Relaxed crystal structures

EuCo2Al9 (P6/mmm), relaxed in PBE:
{"group": "P6/mmm", "cell": {"a": 7.878, "c": 3.885}, "sites": [["Eu", "1a", 0, 0, 0], ["Co", "2c", "1/3", "2/3", 0], ["Al", "3f", 0.5, 0, 0], ["Al", "6m", 0.2128, 0.4256, 0.5]]}

EuCoGe3 (I4mm), relaxed in PBE:
{"group": "I4mm", "cell": {"a": 4.319, "c": 9.914}, "sites": [["Eu", "2a", 0, 0, 0], ["Co", "2a", 0, 0, 0.6611], ["Ge", "2a", 0, 0, 0.4312], ["Ge", "4b", 0, 0.5, 0.2543]]}

Eu2CoSi3 (Fmmm), relaxed in PBE:
{"group": "Fmmm", "cell": {"a": 8.074, "b": 13.973, "c": 8.628}, "sites": [["Eu", "8i", 0, 0, 0.2508], ["Eu", "8f", 0.25, 0.25, 0.25], ["Co", "8h", 0, 0.3332, 0], ["Si", "8h", 0, 0.1715, 0], ["Si", "16o", 0.2585, 0.0859, 0]]}

Zr2CoAl3 (R-3m), relaxed in PBE:
{"group": "R-3m", "cell": {"a": 5.265, "c": 12.452}, "sites": [["Co", "3a", 0, 0, 0], ["Zr", "6c", 0, 0, 0.3719], ["Al", "9d", 0.5, 0, 0.5]]}

Ti3CoAl8 (C2/m), relaxed in PBE:
{"group": "C2/m", "cell": {"a": 9.613, "b": 5.559, "c": 6.796, "beta": 89.21}, "sites": [["Co", "2a", 0, 0, 0], ["Ti", "2b", 0, 0.5, 0], ["Ti", "4i", 0.1696, 0, 0.3387], ["Al", "4i", 0.6639, 0, 0.3389], ["Al", "4e", 0.25, 0.25, 0], ["Al", "8j", 0.9197, 0.24, 0.3197]]}

Eu2CoGa7 (Amm2), relaxed in PBE:
{"group": "Amm2", "cell": {"a": 6.144, "b": 6.079, "c": 10.563}, "sites": [["Eu", "2a", 0, 0, 0], ["Eu", "2b", 0.5, 0, 0.495], ["Co", "2a", 0, 0, 0.6343], ["Ga", "2a", 0, 0, 0.4146], ["Ga", "2b", 0.5, 0, 0.8879], ["Ga", "2b", 0.5, 0, 0.1247], ["Ga", "8f", 0.2331, 0.2424, 0.7471]]}

BaCoAl8 (Fm-3m), relaxed in PBE:
{"group": "Fm-3m", "cell": {"a": 9.343}, "sites": [["Co", "4a", 0, 0, 0], ["Ba", "4b", 0.5, 0.5, 0.5], ["Al", "32f", 0.1493, 0.1493, 0.1493]]}

Y2CoAl6 (Fm-3m), relaxed in PBE:
{"group": "Fm-3m", "cell": {"a": 8.692}, "sites": [["Co", "4a", 0, 0, 0], ["Y", "8c", 0.25, 0.25, 0.25], ["Al", "24e", 0.2731, 0, 0]]}

Nd2CoAl6 (Fm-3m), relaxed in PBE:
{"group": "Fm-3m", "cell": {"a": 8.84}, "sites": [["Co", "4a", 0, 0, 0], ["Nd", "8c", 0.25, 0.25, 0.25], ["Al", "24e", 0.2733, 0, 0]]}

La2CoAl6 (Fm-3m), relaxed in PBE:
{"group": "Fm-3m", "cell": {"a": 8.957}, "sites": [["Co", "4a", 0, 0, 0], ["La", "8c", 0.25, 0.25, 0.25], ["Al", "24e", 0.2742, 0, 0]]}

LaAl3 (Pm-3m), no spin, relaxed in PBE:
{"group": "Pm-3m", "cell": {"a": 4.451}, "sites": [["La", "1a", 0, 0, 0], ["Al", "3c", 0, 0.5, 0.5]]}

Eu2CoGa6 (Fm-3m), relaxed in PBE:
{"group": "Fm-3m", "cell": {"a": 8.815}, "sites": [["Co", "4a", 0, 0, 0], ["Eu", "8c", 0.25, 0.25, 0.25], ["Ga", "24e", 0.2756, 0, 0]]}

Eu2CoAl6 (Fm-3m), relaxed in PBE:
{"group": "Fm-3m", "cell": {"a": 8.813}, "sites": [["Co", "4a", 0, 0, 0], ["Eu", "8c", 0.25, 0.25, 0.25], ["Al", "24e", 0.2713, 0, 0]]}

Sr2CoAl6 (Fm-3m), relaxed in PBE:
{"group": "Fm-3m", "cell": {"a": 9.011}, "sites": [["Co", "4a", 0, 0, 0], ["Sr", "8c", 0.25, 0.25, 0.25], ["Al", "24e", 0.2724, 0, 0]]}

SrAl2 (Fd-3m), no spin, relaxed in PBE:
{"group": "Fd-3m", "origin": 2, "cell": {"a": 8.286}, "sites": [["Sr", "8a", 0.125, 0.125, 0.125], ["Al", "16d", 0.5, 0.5, 0.5]]}

LaEuCoAl6 (F-43m), relaxed in PBE:
{"group": "F-43m", "cell": {"a": 8.889}, "sites": [["Co", "4a", 0, 0, 0], ["Eu", "4c", 0.25, 0.25, 0.25], ["La", "4d", 0.75, 0.75, 0.75], ["Al", "24f", 0.2727, 0, 0]]}
